Relaxed point defects in Zr2TeS3 (P-3m1)

Each is one defect in a periodic cell, named by the atoms that it adds and removes. Nearby atoms may have rearranged, and its site needn't be the most stable one. Unless it was free, the lattice is the bulk crystal's, which may come from another functional.

Zr in place of one Te atom (S24Te7Zr17, charge +6), loosely relaxed in r2SCAN+rVV10:
48
Lattice="7.4786 0 -6.2963 7.4786 0 6.2963 0 -12.9534 0" pbc="T T T"
S 7.479 -10.752 -4.892
S 5.699 -7.649 -4.788
Te 7.471 -4.326 -4.396
Zr 7.495 -8.72 -3.672
Te 3.741 -2.183 -1.991
Te 11.208 -2.177 -1.997
S 1.821 -11.884 -1.492
S 13.117 -11.885 -1.48
S 7.471 -2.082 -1.45
S 1.919 -5.452 -1.387
S 5.77 -5.463 -1.36
S 9.184 -5.467 -1.351
S 13.024 -5.462 -1.38
S 5.641 -11.659 -1.319
S 9.314 -11.662 -1.311
S 3.866 -8.674 -1.304
S 11.08 -8.667 -1.292
Zr 1.902 -9.766 -0.235
Zr 13.048 -9.762 -0.229
Zr 5.612 -3.125 -0.057
Zr 9.336 -3.121 -0.067
Zr 11.247 -0.053 -0.089
Zr 3.706 -0.04 -0.109
Zr 7.475 -12.917 0.026
Zr 3.918 -6.391 -0.044
Zr 11.031 -6.387 -0.018
Zr 1.919 -3.278 0.027
Zr 13.028 -3.277 0.015
Zr 5.464 -9.814 0.391
Zr 9.484 -9.813 0.394
Zr 7.471 -6.242 0.386
S 1.852 -1.066 1.338
S 13.101 -1.072 1.348
S 3.788 -4.319 1.393
S 11.161 -4.31 1.398
S 5.558 -1.054 1.363
S 9.38 -1.058 1.37
S 1.791 -7.639 1.493
S 5.612 -7.531 1.501
S 9.328 -7.531 1.512
S 7.473 -10.795 1.57
Te 3.559 -10.895 1.99
Te 11.39 -10.899 1.991
Te 7.482 -4.104 2.028
Te 7.472 -8.6 4.32
S 7.474 -2.275 4.843
Zr 7.472 -0.219 6.131
Zr 7.476 -6.381 6.188

Zr in place of one Te atom (S24Te7Zr17, charge -2), relaxed in r2SCAN+rVV10:
48
Lattice="7.4786 0 -6.2963 7.4786 0 6.2963 0 -12.9534 0" pbc="T T T"
Zr 7.473 -12.835 -6.232
Zr 7.475 -6.595 -6.144
S 7.479 -10.855 -4.665
S 5.534 -7.522 -4.65
Te 7.478 -4.272 -4.353
Zr 7.492 -8.618 -3.615
Te 11.228 -2.152 -1.955
Te 3.717 -2.144 -1.955
S 9.334 -11.781 -1.452
S 7.47 -2.157 -1.458
S 1.844 -11.827 -1.383
S 5.621 -11.778 -1.45
S 13.101 -11.829 -1.372
S 3.766 -8.643 -1.402
S 11.179 -8.642 -1.388
S 5.626 -5.487 -1.419
S 9.331 -5.503 -1.409
S 1.839 -5.41 -1.372
S 13.109 -5.415 -1.37
Zr 5.586 -3.274 -0.08
Zr 9.357 -3.282 -0.094
Zr 3.685 -12.916 -0.046
Zr 7.48 -12.941 -0.038
Zr 11.255 -12.928 -0.047
Zr 5.572 -9.693 0.015
Zr 9.378 -9.697 0.031
Zr 3.631 -6.543 0.044
Zr 7.469 -6.512 0.003
Zr 1.85 -3.273 -0.021
Zr 13.099 -3.28 -0.012
Zr 1.792 -9.654 0.134
Zr 13.161 -9.654 0.14
Zr 11.333 -6.549 0.063
S 5.606 -1.098 1.307
S 9.34 -1.11 1.31
S 7.473 -10.805 1.362
S 5.618 -7.559 1.402
S 9.322 -7.565 1.408
S 3.752 -4.291 1.378
S 11.193 -4.287 1.379
S 1.92 -1.064 1.387
S 13.029 -1.067 1.384
S 1.949 -7.512 1.626
Te 3.806 -10.803 1.947
Te 11.145 -10.818 1.944
Te 7.474 -4.343 1.865
Te 7.47 -8.64 4.433
S 7.472 -2.136 4.938

Zr in place of one Te atom (S24Te7Zr17, charge +3, atomic moments summing to 0.8 μB), loosely relaxed in r2SCAN+rVV10:
48
Lattice="7.4786 0 -6.2963 7.4786 0 6.2963 0 -12.9534 0" pbc="T T T"
S 7.516 -10.881 -4.799
S 9.241 -7.584 -4.724
Te 7.472 -4.293 -4.402
Zr 7.396 -8.749 -3.592
Te 3.732 -2.173 -1.998
Te 11.222 -2.159 -1.986
S 1.855 -11.839 -1.451
S 7.47 -2.125 -1.462
S 13.104 -11.84 -1.433
S 5.65 -11.722 -1.398
S 9.326 -11.731 -1.395
S 1.908 -5.462 -1.364
S 9.259 -5.494 -1.363
S 13.045 -5.461 -1.381
S 11.142 -8.654 -1.303
S 3.82 -8.649 -1.308
S 5.674 -5.497 -1.345
Zr 11.247 -12.948 -0.092
Zr 1.862 -9.718 -0.056
Zr 5.592 -3.176 -0.068
Zr 9.352 -3.177 -0.073
Zr 3.721 -0.019 -0.108
Zr 7.485 -12.943 -0.014
Zr 13.119 -9.705 0.011
Zr 11.116 -6.452 0.035
Zr 1.889 -3.234 -0.007
Zr 13.063 -3.236 -0.019
Zr 3.821 -6.452 0.062
Zr 5.531 -9.776 0.22
Zr 9.445 -9.777 0.206
Zr 7.476 -6.363 0.231
S 1.898 -1.071 1.34
S 5.588 -1.071 1.341
S 9.37 -1.076 1.341
S 13.064 -1.073 1.347
S 3.762 -4.282 1.393
S 11.189 -4.274 1.378
S 7.486 -10.796 1.475
S 5.625 -7.565 1.497
S 9.323 -7.573 1.489
S 13.109 -7.519 1.542
Te 3.683 -10.872 1.948
Te 7.477 -4.227 1.94
Te 11.268 -10.867 1.978
Te 7.463 -8.647 4.396
S 7.478 -2.193 4.852
Zr 7.47 -6.397 6.22
Zr 7.47 -0.061 6.211

Zr in place of one Te atom (S24Te7Zr17, charge +1, atomic moments summing to 0.7 μB), loosely relaxed in r2SCAN+rVV10:
48
Lattice="7.4786 0 -6.2963 7.4786 0 6.2963 0 -12.9534 0" pbc="T T T"
Zr 7.476 -6.555 -6.29
S 7.492 -10.937 -4.794
Te 7.479 -4.298 -4.382
Zr 7.452 -8.697 -3.784
Te 3.732 -2.16 -2.006
Te 11.212 -2.155 -1.991
S 1.859 -11.847 -1.45
S 13.09 -11.841 -1.446
S 5.627 -11.718 -1.353
S 9.326 -11.72 -1.361
S 1.883 -5.436 -1.403
S 13.074 -5.438 -1.413
S 7.47 -2.106 -1.449
S 3.822 -8.675 -1.324
S 11.132 -8.666 -1.326
S 5.695 -5.486 -1.33
S 9.253 -5.497 -1.343
Zr 5.563 -3.183 -0.077
Zr 9.372 -3.194 -0.086
Zr 3.667 -0.031 -0.097
Zr 11.283 -0.015 -0.086
Zr 7.475 -12.936 -0.003
Zr 1.764 -9.667 0.019
Zr 13.196 -9.66 0.045
Zr 3.716 -6.498 0.027
Zr 11.231 -6.488 0.025
Zr 1.853 -3.284 -0.028
Zr 13.101 -3.29 -0.036
Zr 5.413 -9.799 0.281
Zr 9.552 -9.798 0.267
Zr 7.476 -6.276 0.278
S 1.889 -1.081 1.339
S 5.589 -1.078 1.345
S 9.367 -1.084 1.336
S 13.061 -1.083 1.338
S 7.482 -10.741 1.419
S 5.645 -7.574 1.448
S 9.306 -7.58 1.447
S 3.748 -4.286 1.37
S 11.201 -4.273 1.362
S 1.916 -7.506 1.561
S 13.019 -7.481 1.552
Te 3.618 -10.898 2.005
Te 11.331 -10.888 2.016
Te 7.477 -4.158 1.978
Te 7.465 -8.651 4.329
S 7.477 -2.192 4.865
Zr 7.467 -12.944 6.219

Zr in place of one Te atom (S24Te7Zr17, charge +5, atomic moments summing to 0.4 μB), loosely relaxed in r2SCAN+rVV10:
48
Lattice="7.4786 0 -6.2963 7.4786 0 6.2963 0 -12.9534 0" pbc="T T T"
S 7.482 -10.741 -4.807
S 5.678 -7.623 -4.74
S 9.28 -7.621 -4.748
Te 7.479 -4.337 -4.351
Zr 7.485 -8.684 -3.524
Te 3.732 -2.181 -1.96
Te 11.216 -2.179 -1.958
S 1.824 -11.875 -1.42
S 13.124 -11.875 -1.412
S 5.637 -11.711 -1.367
S 9.327 -11.717 -1.361
S 5.728 -5.459 -1.36
S 9.237 -5.463 -1.353
S 7.476 -2.113 -1.447
S 3.822 -8.646 -1.314
S 11.13 -8.639 -1.304
S 13.041 -5.453 -1.343
S 1.908 -5.443 -1.349
Zr 1.896 -9.747 -0.159
Zr 13.058 -9.746 -0.157
Zr 3.736 -0.036 -0.076
Zr 11.221 -0.043 -0.056
Zr 7.479 -12.93 -0.004
Zr 3.896 -6.397 0.001
Zr 11.061 -6.394 0.029
Zr 13.051 -3.262 0.048
Zr 5.618 -3.143 -0.037
Zr 9.336 -3.145 -0.044
Zr 1.908 -3.262 0.058
Zr 5.524 -9.784 0.264
Zr 9.427 -9.784 0.261
Zr 7.479 -6.311 0.302
S 3.784 -4.309 1.419
S 11.175 -4.299 1.424
S 1.881 -1.062 1.385
S 5.588 -1.061 1.381
S 9.363 -1.067 1.386
S 13.079 -1.065 1.392
S 7.477 -10.798 1.509
S 9.327 -7.551 1.502
S 5.621 -7.547 1.489
Te 3.649 -10.859 1.956
Te 11.308 -10.858 1.959
Te 7.484 -4.179 2.005
Te 7.475 -8.608 4.358
S 7.478 -2.241 4.883
Zr 7.479 -6.397 6.231
Zr 7.476 -0.199 6.213

Zr in place of one Te atom (S24Te7Zr17, charge -1, atomic moments summing to 0.4 μB), relaxed in r2SCAN+rVV10:
48
Lattice="7.4786 0 -6.2963 7.4786 0 6.2963 0 -12.9534 0" pbc="T T T"
Zr 7.471 -12.853 -6.267
Zr 7.475 -6.593 -6.177
S 7.478 -10.879 -4.696
Te 7.479 -4.284 -4.36
Zr 7.482 -8.636 -3.686
Te 11.229 -2.153 -1.977
Te 3.719 -2.15 -1.98
S 7.472 -2.134 -1.467
S 1.848 -11.836 -1.405
S 5.617 -11.753 -1.41
S 9.333 -11.759 -1.416
S 13.099 -11.834 -1.398
S 3.782 -8.657 -1.382
S 11.168 -8.651 -1.375
S 5.656 -5.494 -1.386
S 9.3 -5.502 -1.379
S 1.852 -5.416 -1.398
S 13.099 -5.418 -1.398
Zr 3.667 -12.945 -0.066
Zr 5.568 -3.241 -0.096
Zr 9.373 -3.247 -0.107
Zr 11.275 0 -0.064
Zr 7.476 -12.944 -0.041
Zr 3.634 -6.533 0.031
Zr 11.325 -6.53 0.043
Zr 1.842 -3.289 -0.031
Zr 13.111 -3.293 -0.024
Zr 1.767 -9.654 0.108
Zr 5.473 -9.745 0.14
Zr 9.483 -9.749 0.138
Zr 13.184 -9.653 0.112
Zr 7.471 -6.379 0.144
S 5.602 -1.099 1.311
S 9.345 -1.106 1.312
S 7.476 -10.773 1.366
S 5.627 -7.568 1.417
S 9.314 -7.578 1.413
S 3.752 -4.285 1.366
S 11.197 -4.28 1.366
S 1.91 -1.074 1.37
S 13.037 -1.076 1.368
S 1.945 -7.509 1.6
S 13.011 -7.512 1.611
Te 7.476 -4.254 1.913
Te 11.217 -10.855 1.98
Te 3.733 -10.847 1.981
Te 7.472 -8.637 4.399
S 7.475 -2.149 4.916
